Relaxed crystal structures

TiVGaN (P63mc), no spin, relaxed in r2SCAN:
{"group": "P6_3mc", "cell": {"a": 2.941, "c": 12.998}, "sites": [["Ti", "2b", "1/3", "2/3", 0.0906], ["V", "2b", "1/3", "2/3", 0.4183], ["Ga", "2b", "1/3", "2/3", 0.7584], ["N", "2a", 0, 0, 0.0018]]}

TiVGaN (P63mc), relaxed in PBEsol:
{"group": "P6_3mc", "cell": {"a": 2.927, "c": 12.913}, "sites": [["Ti", "2b", "1/3", "2/3", 0.0906], ["V", "2b", "1/3", "2/3", 0.4197], ["Ga", "2b", "1/3", "2/3", 0.7589], ["N", "2a", 0, 0, 0.0021]]}
